Relaxed structures: Aea2 Si2CN4(100) on Pnma GeSe(100)

2 cells of Si2CN4(100) on 4 of GeSe(100), with [01-1] along [010]; the film is strained by +4.6% and −1.8% in the plane and −0.7% along its normal. The learned potential PET-MAD placed the film on the substrate, for up to three pairs of terminations. DFT then relaxed up to 6 Å on each side of the interface, with the rest of the substrate held and the rest of the film rigid, and the same atoms of each slab alone.

The strained slab of Aea2 Si2CN4(100) alone (14 C, 56 N and 28 Si atoms), relaxed in r2SCAN+rVV10:
98
Lattice="-7.5709 0 0 -3.7854 -9.1422 0 0 0 30.72" pbc="T T F"
N -4.417 -9.105 6.626
N -6.311 -4.535 6.626
N -7.335 -7.2 7.098
Si -6.131 -6.053 7.133
N -1.658 -2.628 7.099
Si -8.024 -1.482 7.134
N -9.734 -7.485 7.243
C -8.556 -7.316 7.168
N -4.057 -2.914 7.242
C -2.879 -2.744 7.168
Si -3.753 -8.01 7.685
Si -5.646 -3.439 7.685
N -4.707 -6.561 7.942
N -6.6 -1.99 7.942
N -11.153 -8.765 9.279
N -5.475 -4.194 9.279
Si -4.479 -5.613 9.411
Si -6.371 -1.042 9.411
N -2.844 -5.211 9.634
N -4.737 -0.64 9.634
C -9.276 -4.9 9.894
C -3.598 -0.329 9.894
N -8.123 -4.632 10.141
N -2.445 -0.061 10.141
Si -4.759 -8.398 10.491
Si -6.652 -3.827 10.491
N -5.042 -6.69 10.655
N -6.934 -2.119 10.655
N -4.096 -8.974 11.98
N -5.989 -4.402 11.98
Si -5.687 -6.101 12.148
Si -7.579 -1.53 12.148
N -7.19 -6.794 12.524
N -1.512 -2.223 12.524
C -8.303 -7.223 12.686
C -2.625 -2.652 12.686
N -9.403 -7.693 12.855
N -3.725 -3.122 12.855
Si -3.487 -7.913 13.196
Si -5.38 -3.342 13.196
N -4.478 -6.487 13.345
N -6.371 -1.916 13.345
N -11.109 -8.773 14.707
N -5.431 -4.202 14.707
Si -4.432 -5.625 14.854
Si -6.325 -1.054 14.854
N -2.777 -5.419 15.197
N -4.67 -0.848 15.197
C -9.249 -4.951 15.366
C -3.571 -0.38 15.366
N -6.244 -9.094 15.534
N -8.136 -4.523 15.534
Si -4.746 -8.388 15.902
Si -6.639 -3.817 15.902
N -5.04 -6.688 16.067
N -6.933 -2.117 16.067
N -4.096 -8.974 17.39
N -5.989 -4.402 17.39
Si -5.687 -6.101 17.558
Si -7.579 -1.53 17.558
N -7.19 -6.794 17.934
N -1.512 -2.223 17.934
C -8.303 -7.223 18.096
C -2.625 -2.652 18.096
N -9.403 -7.693 18.265
N -3.725 -3.122 18.265
Si -3.487 -7.913 18.607
Si -5.38 -3.342 18.607
N -4.478 -6.487 18.755
N -6.371 -1.916 18.755
N -11.142 -8.795 20.1
N -5.463 -4.224 20.1
Si -4.444 -5.626 20.262
Si -6.337 -1.055 20.262
N -2.823 -5.214 20.63
N -4.716 -0.642 20.63
C -9.247 -4.928 20.866
C -3.569 -0.357 20.866
N -8.085 -4.699 21.112
N -2.407 -0.128 21.112
Si -4.736 -8.42 21.338
Si -6.629 -3.849 21.338
N -5.043 -6.713 21.464
N -6.935 -2.141 21.464
N -3.905 -8.931 22.806
N -5.798 -4.36 22.806
Si -5.423 -6.051 23.065
Si -7.316 -1.48 23.065
N -6.912 -6.78 23.548
N -1.234 -2.209 23.548
Si -3.235 -7.58 23.608
C -8.036 -7.162 23.626
Si -5.128 -3.009 23.608
C -2.358 -2.591 23.626
N -9.152 -7.652 23.71
N -3.474 -3.081 23.71
N -4.14 -6.339 24.09
N -6.033 -1.768 24.09
